Relaxed point defects in Ga3AlP4 (I-42m)

Each is one defect in a periodic cell, named by the atoms that it adds and removes. Nearby atoms may have rearranged, and its site needn't be the most stable one. Unless it was free, the lattice is the bulk crystal's, which may come from another functional.

Ag in place of one Al atom (AgAl5Ga18P24, charge -2), relaxed in r2SCAN:
48
Lattice="2.7296 -8.1888 -5.4589 2.7296 8.1888 -5.4589 8.1888 -2.7296 5.4589" pbc="T T T"
Ga 5.409 -2.726 -8.181
P 4.053 -1.392 -6.871
P 6.87 1.408 -6.868
P 6.81 -4.073 -6.815
P 9.536 -1.376 -6.824
P 4.104 4.08 -6.814
Al 5.454 -5.445 -5.461
Ag 5.465 0.003 -5.469
Al 10.905 -0.023 -5.455
Ga 8.156 -2.724 -5.42
Ga 13.627 -2.729 -5.443
Ga 2.747 2.712 -5.411
P 6.836 -6.831 -4.123
P 4.095 -4.064 -4.118
P 9.545 -4.111 -4.126
P 12.27 -1.37 -4.079
P 9.553 1.348 -4.09
P 6.819 4.077 -4.103
P 4.086 6.821 -4.093
P 6.87 -1.392 -4.048
P 4.062 1.401 -4.044
Ga 5.45 -8.153 -2.728
Ga 2.778 -5.457 -2.734
Ga 8.188 -5.463 -2.739
Ga 10.907 -2.776 -2.726
Ga 5.508 -2.726 -2.742
Ga 8.205 -0.054 -2.718
Ga 2.741 0.038 -2.724
Ga 5.416 2.727 -2.724
Ga 8.169 5.45 -2.735
P 9.526 -6.849 -1.365
P 4.102 -1.372 -1.368
P 6.834 1.358 -1.384
P 9.55 4.084 -1.368
P 6.852 -4.098 -1.344
P 9.589 -1.373 -1.336
P 1.34 1.364 -1.343
Ga 10.924 -5.443 -0.056
Ga 5.465 -5.479 -0.031
Al 2.731 -2.726 0.002
Al 8.218 -2.735 0.006
Ga 5.472 0.002 -0.022
Al 8.178 2.714 -0.007
P 9.536 1.356 1.346
P 9.571 -4.1 1.373
P 6.821 -1.378 1.356
Ga 8.203 -5.476 2.728
Ga 8.179 -0.003 2.727

Ag in place of one Al atom (AgAl5Ga18P24, atomic moments summing to 1.2 μB), relaxed in r2SCAN:
48
Lattice="2.7296 -8.1888 -5.4589 2.7296 8.1888 -5.4589 8.1888 -2.7296 5.4589" pbc="T T T"
Ga 5.463 -0.004 -10.91
Ga 5.427 -2.742 -8.192
Ga 8.184 0.001 -8.168
Ga 5.467 2.72 -8.17
P 6.802 -4.096 -6.823
P 4.025 -1.444 -6.844
P 9.548 -1.378 -6.813
P 6.905 1.44 -6.811
P 4.104 4.103 -6.818
Al 5.453 -5.473 -5.459
Ga 8.172 -2.741 -5.476
Ag 5.447 -0.013 -5.507
Ga 2.74 2.731 -5.473
Al 10.907 -0.024 -5.442
Al 5.46 5.468 -5.445
P 6.819 -6.837 -4.099
P 4.088 -4.104 -4.102
P 9.539 -4.109 -4.105
P 6.875 -1.391 -4.051
P 12.288 -1.381 -4.076
P 4.069 1.42 -4.052
P 9.566 1.374 -4.091
P 6.835 4.105 -4.091
P 4.086 6.824 -4.076
Ga 8.185 -5.474 -2.736
Ga 10.913 -2.764 -2.729
Ga 5.449 -2.727 -2.744
Ga 2.729 -0.005 -2.743
Ga 8.207 0.004 -2.727
Ga 5.464 2.741 -2.73
P 9.52 -6.868 -1.368
P 6.858 -4.069 -1.379
P 4.091 -1.364 -1.367
P 9.578 -1.368 -1.365
P 1.356 1.36 -1.369
P 6.823 1.362 -1.368
P 9.557 4.093 -1.356
Ga 10.882 -5.497 -0.031
Ga 5.502 -5.415 -0.001
Al 8.209 -2.717 -0.004
Ga 5.461 -0.004 -0.009
Al 8.186 2.722 -0.012
P 9.556 -4.106 1.351
P 6.819 -1.373 1.352
P 9.544 1.347 1.355
Ga 8.196 -5.453 2.733
Ga 5.465 -2.729 2.734
Ga 8.177 -0.012 2.72

Ag in place of one Al atom (AgAl5Ga18P24, charge +2, atomic moments summing to 1.2 μB), relaxed in r2SCAN:
48
Lattice="2.7296 -8.1888 -5.4589 2.7296 8.1888 -5.4589 8.1888 -2.7296 5.4589" pbc="T T T"
Ga 5.494 -2.742 -8.208
P 4.061 -1.405 -6.859
P 6.86 1.403 -6.872
P 6.816 -4.098 -6.806
P 9.557 -1.366 -6.824
P 4.091 4.096 -6.829
Al 5.459 -5.479 -5.456
Ga 8.198 -2.733 -5.493
Al 5.458 5.45 -5.462
Ag 5.475 0.01 -5.428
Ga 8.184 2.733 -5.441
P 6.831 -6.836 -4.095
P 4.098 -4.103 -4.091
P 9.552 -4.104 -4.08
P 12.283 -1.371 -4.109
P 9.553 1.356 -4.093
P 6.819 4.093 -4.086
P 4.091 6.825 -4.105
P 6.867 -1.427 -4.021
P 4.036 1.418 -4.029
Ga 5.469 -8.214 -2.755
Ga 2.699 -5.455 -2.757
Ga 10.91 -2.706 -2.757
Ga 8.184 -5.468 -2.738
Ga 5.44 -2.751 -2.713
Ga 2.713 -0.017 -2.724
Ga 8.199 0.012 -2.724
Ga 5.475 2.734 -2.723
P 9.561 -6.824 -1.374
P 6.832 -4.113 -1.354
P 4.092 -1.366 -1.354
P 9.557 -1.383 -1.351
P 1.354 1.368 -1.361
P 9.558 4.096 -1.368
P 6.823 1.36 -1.349
Al 8.189 -8.184 -0.012
Ga 10.911 -5.467 0.01
Al 8.182 -2.734 0.011
Ga 5.466 -0.013 -0.006
Ga 10.913 0.011 -0.039
Al 8.2 2.733 -0.023
P 9.555 -4.105 1.367
P 6.818 -1.367 1.367
P 9.554 1.365 1.381
Ga 8.178 -5.457 2.716
Ga 5.465 -2.735 2.721
Ga 8.188 -0.009 2.717
Ga 8.189 -2.736 5.444

Ag in place of one Al atom (AgAl5Ga18P24, charge -1, atomic moments summing to 0.6 μB), relaxed in r2SCAN:
48
Lattice="2.7296 -8.1888 -5.4589 2.7296 8.1888 -5.4589 8.1888 -2.7296 5.4589" pbc="T T T"
Ga 5.419 -2.729 -8.201
P 4.043 -1.409 -6.874
P 6.874 1.408 -6.864
P 6.805 -4.07 -6.821
P 9.536 -1.361 -6.834
P 4.113 4.078 -6.819
Al 5.455 -5.447 -5.464
Ga 8.148 -2.694 -5.459
Ga 13.631 -2.729 -5.452
Ag 5.457 -0.004 -5.478
Al 10.905 -0.017 -5.459
Ga 2.772 2.693 -5.448
Al 5.455 5.453 -5.442
P 6.835 -6.826 -4.127
P 4.094 -4.07 -4.117
P 9.53 -4.092 -4.123
P 12.276 -1.366 -4.088
P 9.555 1.358 -4.094
P 6.825 4.076 -4.096
P 4.083 6.825 -4.096
P 6.848 -1.379 -4.005
P 4.079 1.378 -4.002
Ga 5.45 -8.151 -2.746
Ga 2.774 -5.46 -2.744
Ga 8.184 -5.463 -2.742
Ga 10.913 -2.764 -2.744
Ga 5.474 -2.74 -2.716
Ga 2.727 0.005 -2.705
Ga 8.213 -0.014 -2.71
Ga 5.445 2.739 -2.708
Ga 10.931 2.713 -2.73
Ga 8.174 5.45 -2.733
P 9.526 -6.849 -1.372
P 6.833 1.362 -1.362
P 9.553 4.085 -1.369
P 6.856 -4.096 -1.347
P 4.093 -1.38 -1.347
P 9.586 -1.381 -1.349
P 1.343 1.366 -1.347
Ga 10.913 -5.457 -0.053
Ga 5.466 -5.469 -0.031
Al 8.215 -2.734 0.009
Ga 5.47 -0.004 -0.011
Al 8.187 2.722 -0.006
P 9.553 1.337 1.345
P 9.569 -4.107 1.37
P 6.822 -1.378 1.358
Ga 8.18 -0.007 2.724

Ag in place of one Al atom (AgAl5Ga18P24, charge +1, atomic moments summing to 1.8 μB), relaxed in r2SCAN:
48
Lattice="2.7296 -8.1888 -5.4589 2.7296 8.1888 -5.4589 8.1888 -2.7296 5.4589" pbc="T T T"
Ga 5.488 -2.741 -8.2
Ga 5.432 2.734 -8.204
P 4.054 -1.409 -6.866
P 6.871 1.41 -6.882
P 6.82 -4.097 -6.807
P 9.561 -1.372 -6.826
P 4.088 4.096 -6.829
Al 5.458 -5.474 -5.453
Ga 8.21 -2.746 -5.477
Ga 2.721 -2.739 -5.441
Ag 5.473 0.009 -5.432
Ga 8.19 2.732 -5.438
P 6.831 -6.834 -4.098
P 4.101 -4.101 -4.092
P 9.56 -4.112 -4.084
P 12.282 -1.374 -4.106
P 9.555 1.356 -4.096
P 6.818 4.095 -4.095
P 4.095 6.822 -4.106
P 6.886 -1.437 -4.041
P 4.022 1.428 -4.044
Ga 5.471 -8.212 -2.744
Ga 8.187 -5.469 -2.731
Ga 5.451 -2.744 -2.719
Ga 10.908 -2.711 -2.744
Ga 2.711 -0.007 -2.723
Ga 8.197 0.006 -2.725
Ga 5.462 2.733 -2.728
P 9.557 -6.829 -1.37
P 6.832 -4.108 -1.36
P 4.095 -1.364 -1.368
P 9.554 -1.378 -1.353
P 1.354 1.368 -1.36
P 6.82 1.361 -1.362
P 9.555 4.093 -1.368
Al 8.188 -8.19 -0.003
Al 2.73 -2.733 -0.008
Al 8.185 -2.733 0.012
Ga 5.463 -0.009 -0.007
Ga 10.901 0.016 -0.023
Al 8.194 2.728 -0.016
P 9.553 -4.102 1.365
P 6.819 -1.367 1.362
P 9.546 1.368 1.377
Ga 8.18 -5.458 2.723
Ga 5.464 -2.736 2.723
Ga 8.186 -0.007 2.724
Ga 8.187 -2.737 5.451
